Relaxed structures from a DFT study of F at the Σ7 (321)[-111] symmetric tilt grain boundary in fcc Rh

They can include metastable forms and reference structures, such as a clean host or a free molecule. Learned potentials proposed many of the starting structures, and made any amorphous part.

A slab (FRh144, net moment 1 μB), relaxed in r2SCAN with the first 24 atoms held:
145
Lattice="8.7772 -4.1051 0 2.1943 8.2103 0 0 0 36.84" pbc="T T F"
Rh 3.808 -0.15 16.514
Rh 1.614 3.955 16.514
Rh 8.196 3.955 16.514
Rh 6.025 -1.67 17.04
Rh 3.83 2.435 17.04
Rh 10.413 2.435 17.04
Rh 8.342 -2.913 17.57
Rh 6.148 1.192 17.57
Rh 3.953 5.297 17.57
Rh 1.571 -0.426 17.893
Rh 8.153 -0.427 17.893
Rh 5.959 3.678 17.893
Rh 4.862 -0.426 18.942
Rh 2.667 3.678 18.942
Rh 9.25 3.678 18.942
Rh 2.856 1.192 19.265
Rh 9.439 1.192 19.265
Rh 7.245 5.297 19.265
Rh 9.316 -1.67 19.795
Rh 7.122 2.435 19.795
Rh 4.927 6.54 19.795
Rh 0.517 -0.15 20.321
Rh 7.099 -0.15 20.321
Rh 4.905 3.955 20.321
F 1.473 2.004 5.115
Rh 1.705 0.445 6.476
Rh 8.237 0.499 6.488
Rh 6.078 4.572 6.491
Rh 1.646 3.111 6.912
Rh 3.849 -1.029 6.951
Rh 8.23 3.091 6.954
Rh 6.034 -2.502 7.415
Rh 3.865 1.597 7.429
Rh 1.639 5.705 7.412
Rh 6.039 0.14 7.869
Rh 10.428 4.242 7.882
Rh 3.847 4.25 7.877
Rh 3.823 6.882 8.307
Rh 8.21 -1.341 8.353
Rh 6.019 2.761 8.35
Rh 1.631 1.308 8.915
Rh 8.215 1.312 8.91
Rh 6.014 5.416 8.911
Rh 3.848 -0.14 9.419
Rh 1.657 3.95 9.371
Rh 8.239 3.969 9.418
Rh 6.048 -1.598 9.919
Rh 3.854 2.505 9.92
Rh 10.439 2.494 9.918
Rh 8.237 -3.06 10.418
Rh 6.043 1.044 10.417
Rh 3.842 5.134 10.431
Rh 1.64 -0.434 10.928
Rh 8.23 -0.422 10.941
Rh 6.031 3.677 10.94
Rh 1.643 2.217 11.416
Rh 8.228 2.211 11.424
Rh 6.029 6.314 11.421
Rh 3.842 0.736 11.918
Rh 1.645 4.848 11.933
Rh 8.23 4.843 11.918
Rh 10.418 3.36 12.45
Rh 6.028 -0.747 12.452
Rh 3.832 3.356 12.458
Rh 8.234 -2.212 12.943
Rh 6.041 1.891 12.944
Rh 3.846 6 12.941
Rh 1.65 0.436 13.446
Rh 8.234 0.435 13.453
Rh 6.039 4.541 13.453
Rh 3.846 -1.022 13.971
Rh 1.651 3.08 13.97
Rh 8.235 3.083 13.972
Rh 6.038 -2.488 14.482
Rh 3.843 1.619 14.479
Rh 1.65 5.724 14.488
Rh 6.023 0.141 15.005
Rh 3.828 4.246 15.008
Rh 10.412 4.248 15.004
Rh 8.222 -1.332 15.466
Rh 6.027 2.773 15.466
Rh 3.833 6.88 15.466
Rh 1.654 1.333 15.987
Rh 8.235 1.332 15.987
Rh 6.041 5.438 15.986
Rh 7.138 -2.773 20.848
Rh 4.944 1.333 20.848
Rh 2.75 5.438 20.848
Rh 4.929 -1.332 21.369
Rh 2.735 2.773 21.369
Rh 9.318 2.773 21.369
Rh 2.732 0.141 21.832
Rh 9.315 0.141 21.831
Rh 7.121 4.246 21.831
Rh 0.552 1.617 22.353
Rh 7.134 1.616 22.353
Rh 4.94 5.722 22.353
Rh 7.137 -1.023 22.863
Rh 4.943 3.082 22.863
Rh 2.749 7.187 22.863
Rh 4.943 0.436 23.382
Rh 2.749 4.541 23.383
Rh 9.332 4.541 23.382
Rh 4.943 -2.212 23.891
Rh 2.748 1.893 23.891
Rh 9.331 1.893 23.891
Rh 2.737 -0.746 24.382
Rh 9.32 -0.746 24.382
Rh 7.126 3.359 24.382
Rh 0.55 0.739 24.916
Rh 7.133 0.738 24.916
Rh 4.939 4.844 24.916
Rh 7.128 -1.894 25.412
Rh 4.933 2.211 25.412
Rh 2.739 6.316 25.412
Rh 4.933 -0.428 25.897
Rh 2.739 3.677 25.897
Rh 9.322 3.677 25.897
Rh 2.752 1.044 26.42
Rh 9.334 1.044 26.419
Rh 7.14 5.149 26.419
Rh 9.339 -1.598 26.914
Rh 7.144 2.507 26.914
Rh 4.95 6.613 26.914
Rh 0.557 -0.137 27.418
Rh 7.14 -0.137 27.418
Rh 4.946 3.968 27.418
Rh 7.121 -2.792 27.925
Rh 4.927 1.313 27.925
Rh 2.732 5.418 27.925
Rh 4.922 -1.349 28.491
Rh 2.728 2.757 28.491
Rh 9.311 2.757 28.491
Rh 2.75 0.14 28.968
Rh 9.333 0.14 28.968
Rh 7.139 4.245 28.967
Rh 0.551 1.603 29.421
Rh 7.134 1.602 29.421
Rh 4.94 5.708 29.421
Rh 7.137 -1.025 29.885
Rh 4.943 3.08 29.885
Rh 2.749 7.185 29.885
Rh 4.988 0.467 30.344
Rh 2.793 4.572 30.344
Rh 9.376 4.572 30.344
